Relaxed surfaces of Rh4Pd2Be5 (I4mm)

Miller indices refer to the conventional cell with roughly a = 2.8 Å, c = 31.6 Å. A slab's termination, or an adsorbate's site, needn't be the most stable one. Unless it was free, the lattice is the bulk crystal's, which may come from another functional.

A (001) slab (5 Be, 2 Pd and 4 Rh atoms), relaxed in RPBE with the first 5 atoms held:
11
Lattice="2.8098 0 0 0 2.8098 0 0 0 28.3216" pbc="T T F"
Be 1.405 1.405 11.229
Pd 0 0 12.748
Be 1.405 1.405 14.277
Rh 0 0 15.568
Be 1.405 1.405 16.959
Rh 0 0 7.22
Be 1.405 1.405 8.549
Rh 0 0 9.932
Rh 0 0 18.341
Be 1.405 1.405 19.672
Pd 0 0 21.096

A (001) slab with N added as an adsorbate (20 Be, 1 N, 8 Pd and 16 Rh atoms), relaxed in RPBE with the first 32 atoms held:
45
Lattice="5.6196 0 0 0 5.6196 0 0 0 28.3216" pbc="T T F"
Pd 0 0 5.976
Pd 2.81 0 5.976
Pd 0 2.81 5.976
Pd 2.81 2.81 5.976
Be 1.405 1.405 7.4
Be 4.215 1.405 7.4
Be 1.405 4.215 7.4
Be 4.215 4.215 7.4
Rh 0 0 8.731
Rh 2.81 0 8.731
Rh 0 2.81 8.731
Rh 2.81 2.81 8.731
Be 1.405 1.405 10.113
Be 4.215 1.405 10.113
Be 1.405 4.215 10.113
Be 4.215 4.215 10.113
Rh 0 0 11.504
Rh 2.81 0 11.504
Rh 0 2.81 11.504
Rh 2.81 2.81 11.504
Be 1.405 1.405 12.795
Be 4.215 1.405 12.795
Be 1.405 4.215 12.795
Be 4.215 4.215 12.795
Pd 0 0 14.324
Pd 2.81 0 14.324
Pd 0 2.81 14.324
Pd 2.81 2.81 14.324
Be 1.405 1.405 15.843
Be 4.215 1.405 15.843
Be 1.405 4.215 15.843
Be 4.215 4.215 15.843
Rh 0.001 0.001 17.135
Rh 2.809 0.001 17.135
Rh 0.001 2.809 17.135
Rh 2.809 2.809 17.135
Be 1.405 1.405 18.445
Be 4.215 1.405 18.539
Be 1.405 4.215 18.539
Be 4.215 4.215 18.486
Rh 0.014 0.014 19.895
Rh 2.796 0.013 19.895
Rh 0.013 2.796 19.895
Rh 2.796 2.796 19.895
N 4.215 4.215 20.375

A (001) slab with O added as an adsorbate (20 Be, 1 O, 8 Pd and 16 Rh atoms), relaxed in RPBE with the first 32 atoms held:
45
Lattice="5.6196 0 0 0 5.6196 0 0 0 28.3216" pbc="T T F"
Pd 0 0 5.976
Pd 2.81 0 5.976
Pd 0 2.81 5.976
Pd 2.81 2.81 5.976
Be 1.405 1.405 7.4
Be 4.215 1.405 7.4
Be 1.405 4.215 7.4
Be 4.215 4.215 7.4
Rh 0 0 8.731
Rh 2.81 0 8.731
Rh 0 2.81 8.731
Rh 2.81 2.81 8.731
Be 1.405 1.405 10.113
Be 4.215 1.405 10.113
Be 1.405 4.215 10.113
Be 4.215 4.215 10.113
Rh 0 0 11.504
Rh 2.81 0 11.504
Rh 0 2.81 11.504
Rh 2.81 2.81 11.504
Be 1.405 1.405 12.795
Be 4.215 1.405 12.795
Be 1.405 4.215 12.795
Be 4.215 4.215 12.795
Pd 0 0 14.324
Pd 2.81 0 14.324
Pd 0 2.81 14.324
Pd 2.81 2.81 14.324
Be 1.405 1.405 15.843
Be 4.215 1.405 15.843
Be 1.405 4.215 15.843
Be 4.215 4.215 15.843
Rh 2.814 2.814 17.139
Rh 5.615 2.814 17.139
Rh 2.814 5.615 17.139
Rh 5.615 5.615 17.139
Be 1.405 1.405 18.429
Be 4.215 1.405 18.535
Be 1.405 4.215 18.535
Be 4.215 4.215 18.559
Rh 0.045 0.045 19.891
Rh 2.765 0.045 19.891
Rh 0.045 2.765 19.891
Rh 2.765 2.765 19.891
O 4.215 4.215 20.499
